Relaxed crystal structures

LiGaCl4 (P21/c), relaxed in r2SCAN:
{"group": "P2_1/c", "cell": {"a": 7.024, "b": 6.546, "c": 12.929, "beta": 92.94}, "sites": [["Li", "4e", 0.1485, 0.0198, 0.3677], ["Ga", "4e", 0.299, 0.1729, 0.6021], ["Cl", "4e", 0.0703, 0.1891, 0.1902], ["Cl", "4e", 0.187, 0.6361, 0.0679], ["Cl", "4e", 0.31, 0.1826, 0.9509], ["Cl", "4e", 0.4318, 0.6765, 0.8086]]}

CsGaCl4 (Pnma), relaxed in r2SCAN:
{"group": "Pnma", "cell": {"a": 11.756, "b": 7.107, "c": 9.553}, "sites": [["Cs", "4c", 0.1807, 0.25, 0.1604], ["Ga", "4c", 0.0682, 0.25, 0.698], ["Cl", "4c", 0.899, 0.25, 0.6059], ["Cl", "4c", 0.2045, 0.25, 0.5435], ["Cl", "8d", 0.0878, 0.0018, 0.8321]]}

CuGaCl4 (P-42c), relaxed in r2SCAN:
{"group": "P-42c", "cell": {"a": 5.433, "c": 10.137}, "sites": [["Cu", "2e", 0, 0, 0], ["Ga", "2b", 0.5, 0, 0.25], ["Cl", "8n", 0.2666, 0.2358, 0.126]]}

CuGaCl4 (P-43n), relaxed in r2SCAN:
{"group": "P-43n", "cell": {"a": 10.512}, "sites": [["Cu", "6c", 0.25, 0.5, 0], ["Ga", "6d", 0.25, 0, 0.5], ["Cl", "24i", 0.1332, 0.1235, 0.3785]]}

CuGaCl4 (P222), relaxed in r2SCAN:
{"group": "P222", "cell": {"a": 15.631, "b": 15.461, "c": 5.268}, "sites": [["Ga", "2j", 0.1716, 0, 0.5], ["Cu", "2i", 0.3375, 0, 0], ["Ga", "1f", 0.5, 0, 0.5], ["Cu", "2n", 0, 0.1684, 0.5], ["Ga", "2m", 0, 0.3349, 0], ["Cu", "1g", 0, 0.5, 0.5], ["Cl", "4u", 0.0917, 0.0838, 0.2607], ["Cl", "4u", 0.2509, 0.0841, 0.7411], ["Cl", "4u", 0.4215, 0.0855, 0.261], ["Cl", "4u", 0.0833, 0.253, 0.7659], ["Cl", "4u", 0.0844, 0.4141, 0.24]]}

CuGaCl4 (P-42c), relaxed in r2SCAN:
{"group": "P-42c", "cell": {"a": 10.76, "c": 10.75}, "sites": [["Ga", "2e", 0, 0, 0], ["Ga", "2b", 0.5, 0, 0.25], ["Cu", "4g", 0.214, 0, 0.25], ["Cl", "8n", 0.1114, 0.1262, 0.1159], ["Cl", "8n", 0.3724, 0.1138, 0.3612]]}

CuGaCl4 (P222), relaxed in r2SCAN:
{"group": "P222", "cell": {"a": 11.349, "b": 15.255, "c": 5.324}, "sites": [["Ga", "2j", 0.2356, 0, 0.5], ["Cu", "1f", 0.5, 0, 0.5], ["Cu", "2n", 0, 0.1679, 0.5], ["Ga", "2m", 0, 0.334, 0], ["Cu", "1g", 0, 0.5, 0.5], ["Cl", "4u", 0.1258, 0.083, 0.2586], ["Cl", "4u", 0.3576, 0.0806, 0.7235], ["Cl", "4u", 0.1152, 0.2516, 0.767], ["Cl", "4u", 0.1159, 0.4136, 0.24]]}

CuGaCl4 (P-42c), relaxed in r2SCAN:
{"group": "P-42c", "cell": {"a": 11.426, "c": 9.906}, "sites": [["Cu", "2e", 0, 0, 0], ["Cu", "2b", 0.5, 0, 0.25], ["Ga", "4g", 0.2372, 0, 0.25], ["Cl", "8n", 0.1276, 0.1144, 0.1252], ["Cl", "8n", 0.3582, 0.1054, 0.3725]]}

CuMgGaCl6 (Cc), relaxed in r2SCAN:
{"group": "Cc", "cell": {"a": 10.942, "b": 19.914, "c": 6.198, "beta": 89.6}, "sites": [["Mg", "4a", 0.5, 0.0604, 0], ["Cu", "4a", 0.6306, 0.2224, 0.0065], ["Ga", "4a", 0.2964, 0.2203, 0.0122], ["Cl", "4a", 0.4537, 0.2794, 0.9075], ["Cl", "4a", 0.3153, 0.1162, 0.8771], ["Cl", "4a", 0.6711, 0.1179, 0.8932], ["Cl", "4a", 0.4803, 0.0505, 0.3769], ["Cl", "4a", 0.6279, 0.2381, 0.3832], ["Cl", "4a", 0.2876, 0.2081, 0.3623]]}

MgCl2 (R-3m), relaxed in r2SCAN:
{"group": "R-3m", "cell": {"a": 3.643, "c": 18.252}, "sites": [["Mg", "3a", 0, 0, 0], ["Cl", "6c", 0, 0, 0.2585]]}

CuBeGaCl6 (Cc), relaxed in r2SCAN:
{"group": "Cc", "cell": {"a": 11.021, "b": 18.286, "c": 5.97, "beta": 89.71}, "sites": [["Be", "4a", 0.5, 0.0529, 0], ["Cu", "4a", 0.6277, 0.2248, 0.0242], ["Ga", "4a", 0.3071, 0.2177, 0.0313], ["Cl", "4a", 0.4537, 0.2884, 0.9175], ["Cl", "4a", 0.3342, 0.1039, 0.8992], ["Cl", "4a", 0.6426, 0.1084, 0.9048], ["Cl", "4a", 0.4887, 0.046, 0.3457], ["Cl", "4a", 0.6315, 0.245, 0.4091], ["Cl", "4a", 0.2984, 0.2101, 0.3958]]}
